Relaxed point defects in ScN (Fm-3m)

Each is one defect in a periodic cell, named by the atoms that it adds and removes. Nearby atoms may have rearranged, and its site needn't be the most stable one. Unless it was free, the lattice is the bulk crystal's, which may come from another functional.

One N vacancy (N63Sc64, charge +3), relaxed in r2SCAN+rVV10:
127
Lattice="-8.9786 0 8.9786 0 8.9786 8.9786 -8.9786 8.9786 0" pbc="T T T"
N -2.245 2.244 2.244
Sc -0.182 2.244 2.246
N -4.489 4.488 2.244
Sc -2.265 4.509 2.245
N -6.733 6.731 2.245
Sc -4.469 6.712 2.245
Sc -6.734 8.793 2.244
N -8.946 9.01 2.245
N -4.49 2.244 4.488
Sc -2.265 2.244 4.509
Sc -8.983 4.494 4.494
N -6.734 4.488 4.489
Sc -4.483 4.493 4.495
N -2.245 4.485 4.485
Sc -11.223 6.733 4.498
N -8.975 6.733 4.486
Sc -6.733 6.712 4.509
N -4.492 6.733 4.486
Sc -2.244 6.733 4.498
Sc -13.462 8.973 4.495
N -11.224 8.981 4.485
Sc -8.972 8.983 4.484
N -6.734 9.01 4.457
N -8.95 11.223 4.462
Sc -6.735 11.223 4.672
N -6.734 2.244 6.733
Sc -4.469 2.244 6.713
Sc -11.223 4.498 6.734
N -8.975 4.485 6.733
Sc -6.733 4.509 6.713
N -4.493 4.485 6.733
Sc -2.244 4.497 6.734
Sc -13.459 6.733 6.734
N -11.223 6.734 6.734
Sc -8.987 6.733 6.734
N -6.733 6.733 6.734
Sc -4.48 6.733 6.734
N -2.244 6.733 6.734
Sc -0.008 6.733 6.734
N -13.471 8.981 6.732
Sc -11.223 8.97 6.734
N -8.974 8.981 6.735
N -4.492 8.981 6.734
Sc -2.244 8.969 6.734
N -11.223 11.223 6.734
N -6.732 11.222 6.734
N -8.974 13.464 6.735
Sc -6.734 8.958 6.755
Sc -8.998 11.223 6.755
Sc -4.469 11.223 6.755
Sc -6.734 13.488 6.755
Sc -6.732 2.244 8.796
N -8.946 2.244 9.011
Sc -13.462 4.494 8.973
N -11.223 4.485 8.982
Sc -8.973 4.483 8.984
N -6.733 4.456 9.01
N -13.47 6.733 8.982
Sc -11.223 6.733 8.97
N -8.975 6.734 8.982
N -4.492 6.734 8.982
Sc -2.244 6.733 8.97
Sc -6.734 6.755 8.959
Sc -17.951 8.983 8.984
N -15.712 9.009 9.009
Sc -13.473 8.983 8.984
N -11.221 8.981 8.982
Sc -8.984 8.973 8.973
N -6.733 8.979 8.979
Sc -4.483 8.972 8.973
N -2.245 8.981 8.982
N -13.495 11.222 9.006
Sc -11.202 11.223 8.959
N -8.977 11.222 8.98
Sc -6.734 11.223 8.989
N -4.489 11.223 8.979
Sc -2.265 11.223 8.958
Sc -13.473 13.462 8.984
N -11.222 13.464 8.982
Sc -8.984 13.472 8.973
N -6.733 13.467 8.979
N -8.975 15.711 8.982
Sc -6.734 15.69 8.959
N -8.945 4.455 11.224
Sc -6.733 4.674 11.224
N -11.223 6.733 11.223
N -6.734 6.735 11.223
Sc -8.998 6.755 11.223
Sc -4.469 6.755 11.224
N -13.501 9.012 11.223
Sc -11.202 8.958 11.223
N -8.978 8.978 11.224
Sc -6.733 8.988 11.223
N -4.489 8.978 11.222
Sc -2.265 8.958 11.223
Sc -13.284 11.223 11.222
N -11.222 11.222 11.224
Sc -8.968 11.223 11.223
N -6.733 11.222 11.223
Sc -4.499 11.222 11.224
N -13.499 13.435 11.223
Sc -11.202 13.488 11.223
N -8.978 13.467 11.224
Sc -6.734 13.457 11.223
N -11.223 15.712 11.223
Sc -8.998 15.691 11.223
N -13.5 11.223 13.436
N -15.713 13.436 13.438
N -8.975 6.734 13.465
Sc -6.733 6.755 13.488
Sc -13.473 8.983 13.462
N -11.222 8.981 13.465
Sc -8.983 8.972 13.473
N -6.734 8.979 13.467
Sc -11.202 11.223 13.488
N -8.978 11.223 13.468
Sc -6.733 11.222 13.458
Sc -17.951 13.462 13.462
Sc -13.473 13.462 13.463
N -11.222 13.464 13.465
N -13.471 15.713 13.465
N -8.975 8.981 15.712
Sc -6.733 8.958 15.692
N -11.223 11.223 15.713
Sc -8.998 11.223 15.692
N -13.471 13.464 15.713
N -15.712 15.712 15.713

One Sc vacancy (N64Sc63, charge -3), relaxed in r2SCAN+rVV10:
127
Lattice="-8.9786 0 8.9786 0 8.9786 8.9786 -8.9786 8.9786 0" pbc="T T T"
Sc -2.188 2.187 0
Sc -4.49 4.49 0
Sc -6.792 6.793 -0.001
Sc -2.191 0.001 2.19
N -2.237 2.238 2.237
Sc 0 2.188 2.189
N -4.49 4.49 2.247
N -6.742 6.742 2.236
Sc -8.979 6.791 2.188
Sc -6.792 8.979 2.187
N -8.978 8.979 2.387
Sc -4.49 0.001 4.489
N -4.49 2.248 4.489
Sc -8.979 4.49 4.489
N -6.732 4.49 4.489
Sc -4.49 4.491 4.489
N -2.247 4.49 4.489
Sc 0 4.49 4.489
Sc -11.215 6.742 4.485
N -8.979 6.726 4.501
Sc -6.743 6.745 4.484
N -4.489 6.733 4.489
N -11.232 8.979 4.5
Sc -8.981 8.979 4.491
N -6.725 8.979 4.501
Sc -4.49 8.979 4.489
Sc -11.215 11.217 4.485
N -8.98 11.233 4.501
Sc -6.743 11.214 4.485
N -6.742 2.237 6.742
Sc -11.215 4.484 6.743
N -8.979 4.502 6.725
Sc -6.743 4.485 6.742
N -4.49 4.49 6.731
Sc -13.472 6.742 6.743
N -11.225 6.733 6.732
Sc -8.979 6.733 6.732
N -6.733 6.732 6.733
Sc -4.485 6.745 6.742
N -2.236 6.742 6.742
N -13.457 8.979 6.725
Sc -11.225 8.979 6.732
N -8.979 8.979 6.748
Sc -6.733 8.979 6.732
N -4.502 8.979 6.725
Sc -13.473 11.217 6.742
N -11.225 11.226 6.733
Sc -8.979 11.226 6.732
N -6.733 11.225 6.732
Sc -4.485 11.214 6.743
Sc -11.215 13.474 6.742
N -8.979 13.457 6.725
Sc -6.742 13.472 6.742
Sc -6.789 0 6.788
Sc -8.979 2.188 6.79
Sc -2.188 8.979 6.791
Sc -6.79 2.189 8.979
N -8.98 2.387 8.979
N -11.233 4.502 8.978
Sc -8.979 4.49 8.979
N -6.725 4.501 8.979
Sc -4.49 4.49 8.978
N -13.456 6.726 8.978
Sc -11.226 6.732 8.978
N -8.979 6.749 8.978
Sc -6.733 6.733 8.978
N -4.501 6.726 8.979
Sc -2.189 6.791 8.979
N -15.571 8.979 8.98
Sc -13.467 8.979 8.976
N -11.21 8.979 8.979
Sc -8.979 8.979 8.978
N -6.748 8.979 8.978
Sc -4.49 8.979 8.98
N -2.386 8.98 8.977
N -13.457 11.233 8.978
Sc -11.225 11.226 8.979
N -8.979 11.209 8.979
Sc -6.732 11.226 8.979
N -4.502 11.233 8.979
N -11.233 13.457 8.978
Sc -8.979 13.469 8.978
N -6.725 13.457 8.979
N -8.978 15.571 8.978
Sc -11.215 4.486 11.214
N -8.979 4.502 11.232
Sc -6.743 4.484 11.215
Sc -13.473 6.745 11.214
N -11.225 6.733 11.225
Sc -8.979 6.733 11.225
N -6.733 6.733 11.224
Sc -4.485 6.742 11.215
N -13.456 8.979 11.232
Sc -11.225 8.979 11.225
N -8.979 8.979 11.209
Sc -6.733 8.979 11.225
N -4.501 8.979 11.232
N -15.721 11.216 11.215
Sc -13.473 11.214 11.215
N -11.225 11.226 11.224
Sc -8.979 11.226 11.225
N -6.733 11.225 11.225
Sc -4.485 11.217 11.214
N -13.468 13.468 11.226
Sc -11.215 13.473 11.215
N -8.979 13.457 11.232
Sc -6.743 13.474 11.214
N -11.216 15.721 11.215
Sc -11.215 6.745 13.472
N -8.978 6.726 13.456
Sc -6.743 6.742 13.472
N -11.233 8.979 13.456
Sc -8.977 8.979 13.466
N -6.725 8.979 13.457
N -13.468 11.226 13.468
Sc -11.215 11.214 13.472
N -8.979 11.233 13.456
Sc -6.743 11.217 13.472
N -15.71 13.468 13.468
Sc -13.468 13.467 13.468
N -11.226 13.469 13.468
N -13.468 15.71 13.468
N -8.98 8.979 15.57
N -11.215 11.216 15.721
N -13.468 13.468 15.71
N -15.72 15.72 15.72
Sc -8.979 6.791 15.768
